Relaxed crystal structures

Mg2FeGaMo2O8 (Imm2), relaxed in r2SCAN+U:
{"group": "Imm2", "cell": {"a": 6.055, "b": 5.963, "c": 8.598}, "sites": [["Fe", "2a", 0, 0, 0.3694], ["Ga", "2b", 0, 0.5, 0.6296], ["Mo", "4d", 0, 0.2397, -0.0044], ["Mg", "4c", 0.2528, 0, 0.7438], ["O", "4d", 0, 0.2578, 0.2399], ["O", "4d", 0, 0.2381, 0.748], ["O", "4c", 0.2597, 0, 0.991], ["O", "4c", 0.2615, 0, 0.4992]]}

FeScMoO4 (Imma), relaxed in r2SCAN+U:
{"group": "Imma", "cell": {"a": 6.255, "b": 6.021, "c": 9.03}, "sites": [["Mo", "4a", 0, 0, 0], ["Sc", "4d", 0.25, 0.25, 0.75], ["Fe", "4e", 0, 0.25, 0.3765], ["O", "8h", 0, 0.9844, 0.2366], ["O", "8i", 0.2431, 0.25, 0.9843]]}

MnInMoO4 (Imma), relaxed in r2SCAN+U:
{"group": "Imma", "cell": {"a": 6.406, "b": 6.209, "c": 9.094}, "sites": [["Mo", "4a", 0, 0, 0], ["In", "4d", 0.25, 0.25, 0.75], ["Mn", "4e", 0, 0.25, 0.3768], ["O", "8h", 0, 0.9859, 0.2361], ["O", "8i", 0.2333, 0.25, 0.9898]]}

LiFeGa2Mo2O8 (Cm), relaxed in r2SCAN+U:
{"group": "Im", "cell": {"a": 6.029, "b": 5.918, "c": 8.534, "beta": 86.92}, "sites": [["Fe", "2a", 0, 0, 0.3704], ["Ga", "2a", 0.4665, 0, 0.1276], ["Mo", "4b", -0.0169, 0.2389, -0.005], ["Li", "2a", 0.2373, 0, 0.7432], ["Ga", "2a", 0.7298, 0, 0.7422], ["O", "4b", 0.0005, 0.2611, 0.2402], ["O", "4b", 0.9688, 0.2344, 0.7465], ["O", "2a", 0.2402, 0, -0.0087], ["O", "2a", 0.7198, 0, 0.9844], ["O", "2a", 0.2491, 0, 0.4949], ["O", "2a", 0.7255, 0, 0.5053]]}

LuMnMoO4 (Imma), relaxed in r2SCAN+U:
{"group": "Imma", "cell": {"a": 6.544, "b": 6.218, "c": 9.047}, "sites": [["Mo", "4a", 0, 0, 0], ["Lu", "4d", 0.25, 0.25, 0.75], ["Mn", "4e", 0, 0.25, 0.3757], ["O", "8h", 0, 0.9863, 0.2375], ["O", "8i", 0.2304, 0.25, 0.9951]]}

Mg2FeInMo2O8 (Imm2), relaxed in r2SCAN+U:
{"group": "Imm2", "cell": {"a": 6.163, "b": 6.071, "c": 8.755}, "sites": [["Fe", "2a", 0, 0, 0.372], ["In", "2b", 0, 0.5, 0.6308], ["Mo", "4d", 0, 0.2615, 0.0066], ["Mg", "4c", 0.2469, 0, 0.7565], ["O", "4d", 0, 0.2614, 0.2498], ["O", "4d", 0, 0.2287, 0.7683], ["O", "4c", 0.2277, 0, 0.9933], ["O", "4c", 0.2444, 0, 0.5119]]}
